Relaxed structures: Pm-3m YMg(100) on I4/m Hf5Te4(110)

4 cells of YMg(100) on 2 of Hf5Te4(110), with [010] along [001]; the film is strained by −0.8% and −0.9% in the plane and +1.1% along its normal. The learned potential PET-MAD placed the film on the substrate, for up to three pairs of terminations. DFT then relaxed up to 6 Å on each side of the interface, with the rest of the substrate held and the rest of the film rigid, and the same atoms of each slab alone.

The interface (20 Hf, 16 Mg, 16 Te and 16 Y atoms), relaxed in r2SCAN+rVV10:
68
Lattice="3.7734 0 0 0 15.0812 0 0 0 43.2" pbc="T T F"
Te 1.885 5.839 7.371
Te 3.772 13.38 7.371
Hf 1.883 0.43 7.789
Hf 3.769 7.97 7.789
Te 3.773 2.562 8.09
Te 1.886 10.103 8.09
Hf 0 5.094 9.473
Hf 1.887 12.634 9.473
Hf 1.883 7.534 9.982
Hf 3.769 15.075 9.982
Hf 1.887 2.426 10.341
Hf 0 9.966 10.341
Te 1.887 5.004 11.693
Te 0 12.544 11.693
Hf 0 7.104 12.36
Hf 1.887 14.645 12.36
Te 0 1.761 12.469
Te 1.887 9.302 12.469
Te 0 5.779 14.936
Te 1.887 13.32 14.936
Hf 0 0.436 15.045
Hf 1.887 7.977 15.045
Te 1.887 2.528 15.735
Te 0.001 10.076 15.66
Hf 1.887 5.125 17.029
Hf 0.001 12.627 17.068
Hf 0.001 7.54 17.48
Hf 1.888 15.068 17.475
Hf 1.888 9.986 17.827
Hf 0.001 2.436 17.944
Te 0.002 5.026 19.203
Te 1.889 12.494 19.337
Hf 0.002 14.662 19.722
Te 0.002 9.315 19.95
Hf 1.889 7.055 20.059
Te 1.89 1.828 20.166
Y 0.009 12.032 21.927
Y 0.003 4.806 22.241
Y 0.009 0.914 22.55
Y 0.005 8.273 22.722
Mg 1.895 10.441 24.22
Mg 1.896 13.84 24.169
Mg 1.895 2.872 24.342
Mg 1.893 6.347 24.43
Y 0.009 0.794 26.139
Y 0.009 8.401 26.234
Y 0.008 4.601 26.289
Y 0.009 12.162 26.252
Mg 1.895 2.721 28.138
Mg 1.895 6.492 28.138
Mg 1.895 10.262 28.138
Mg 1.895 14.032 28.138
Y 0.009 0.836 30.06
Y 0.009 4.607 30.06
Y 0.009 8.377 30.06
Y 0.009 12.147 30.06
Mg 1.897 2.721 31.955
Mg 1.897 6.492 31.955
Mg 1.897 10.262 31.955
Mg 1.897 14.032 31.955
Y 0.007 0.836 33.884
Y 0.007 4.606 33.884
Y 0.007 8.377 33.884
Y 0.007 12.147 33.884
Mg 1.895 2.721 35.85
Mg 1.895 6.492 35.85
Mg 1.895 10.262 35.85
Mg 1.895 14.032 35.85

The strained slab of Pm-3m YMg(100) alone (16 Mg and 16 Y atoms), relaxed in r2SCAN+rVV10:
32
Lattice="3.7734 0 0 0 15.0812 0 0 0 26.88" pbc="T T F"
Y 0.018 0.772 6.766
Y 0.018 4.542 6.766
Y 0.018 8.312 6.766
Y 0.018 12.082 6.766
Mg 1.905 2.656 8.588
Mg 1.905 6.427 8.588
Mg 1.905 10.197 8.588
Mg 1.905 13.967 8.588
Y 0.019 0.771 10.495
Y 0.019 4.541 10.495
Y 0.019 8.311 10.495
Y 0.019 12.082 10.495
Mg 1.906 2.655 12.422
Mg 1.906 6.426 12.422
Mg 1.906 10.196 12.422
Mg 1.906 13.966 12.422
Y 0.019 0.77 14.344
Y 0.019 4.54 14.344
Y 0.019 8.311 14.344
Y 0.019 12.081 14.344
Mg 1.908 2.655 16.239
Mg 1.908 6.425 16.239
Mg 1.908 10.196 16.239
Mg 1.908 13.966 16.239
Y 0.017 0.77 18.168
Y 0.017 4.54 18.168
Y 0.017 8.31 18.168
Y 0.017 12.081 18.168
Mg 1.906 2.655 20.134
Mg 1.906 6.425 20.134
Mg 1.906 10.196 20.134
Mg 1.906 13.966 20.134

The interface (20 Hf, 16 Mg, 16 Te and 16 Y atoms), relaxed in r2SCAN+rVV10:
68
Lattice="3.7734 0 0 0 15.0812 0 0 0 43.2" pbc="T T F"
Te 1.885 5.839 7.533
Te 3.772 13.38 7.533
Hf 1.883 0.43 7.952
Hf 3.769 7.97 7.952
Te 3.773 2.562 8.252
Te 1.886 10.103 8.252
Hf 0 5.094 9.636
Hf 1.887 12.634 9.636
Hf 1.883 7.534 10.144
Hf 3.769 15.075 10.144
Hf 1.887 2.426 10.503
Hf 0 9.966 10.503
Te 1.887 5.004 11.856
Te 0 12.544 11.856
Hf 0 7.104 12.522
Hf 1.887 14.645 12.522
Te 0 1.761 12.631
Te 1.887 9.302 12.631
Te 0 5.779 15.098
Te 1.887 13.32 15.098
Hf 0 0.436 15.207
Hf 1.887 7.977 15.207
Te 1.887 2.553 15.773
Te 0.001 10.067 15.893
Hf 1.887 5.118 17.177
Hf 0.001 12.649 17.245
Hf 1.888 0.004 17.624
Hf 0.001 7.531 17.672
Hf 0.001 2.492 17.929
Hf 1.888 10.013 18.085
Te 0.001 5.006 19.378
Te 1.888 12.61 19.431
Te 1.888 1.845 19.983
Hf 1.888 7.042 20.154
Te 0.002 9.259 20.204
Hf 0.003 14.674 20.291
Mg 1.897 4.524 22.08
Mg 1.893 9.477 22.427
Mg 1.895 12.857 22.359
Mg 1.897 1.236 22.632
Y 0.007 6.934 23.456
Y 0.011 3.266 24.516
Y 0.008 11.039 24.486
Y 0.009 14.546 24.453
Mg 1.896 8.758 25.946
Mg 1.897 5.408 26.048
Mg 1.897 1.355 26.304
Mg 1.896 12.796 26.372
Y 0.01 3.313 28.12
Y 0.01 7.084 28.12
Y 0.01 10.854 28.12
Y 0.01 14.624 28.12
Mg 1.897 1.428 30.042
Mg 1.897 5.199 30.042
Mg 1.897 8.969 30.042
Mg 1.897 12.739 30.042
Y 0.006 3.316 31.952
Y 0.006 7.086 31.952
Y 0.006 10.856 31.952
Y 0.006 14.627 31.952
Mg 1.896 1.431 33.868
Mg 1.896 5.201 33.868
Mg 1.896 8.972 33.868
Mg 1.896 12.742 33.868
Y 0.007 3.315 35.718
Y 0.007 7.086 35.718
Y 0.007 10.856 35.718
Y 0.007 14.626 35.718

The strained slab of Pm-3m YMg(100) alone (16 Mg and 16 Y atoms), relaxed in r2SCAN+rVV10:
32
Lattice="3.7734 0 0 0 15.0812 0 0 0 26.88" pbc="T T F"
Mg 1.91 1.425 6.719
Mg 1.903 5.157 6.716
Mg 1.903 8.958 6.714
Mg 1.9 12.705 6.719
Y 0.019 3.294 8.718
Y 0.014 7.059 8.702
Y 0.017 10.825 8.714
Y 0.017 14.598 8.705
Mg 1.905 1.401 10.636
Mg 1.904 5.181 10.643
Mg 1.905 8.939 10.639
Mg 1.905 12.717 10.639
Y 0.016 3.288 12.536
Y 0.016 7.058 12.536
Y 0.016 10.828 12.536
Y 0.016 14.599 12.536
Mg 1.902 1.403 14.458
Mg 1.902 5.173 14.458
Mg 1.902 8.943 14.458
Mg 1.902 12.714 14.458
Y 0.011 3.29 16.367
Y 0.011 7.061 16.367
Y 0.011 10.831 16.367
Y 0.011 14.601 16.367
Mg 1.902 1.406 18.284
Mg 1.902 5.176 18.284
Mg 1.902 8.946 18.284
Mg 1.902 12.716 18.284
Y 0.013 3.29 20.134
Y 0.013 7.06 20.134
Y 0.013 10.831 20.134
Y 0.013 14.601 20.134
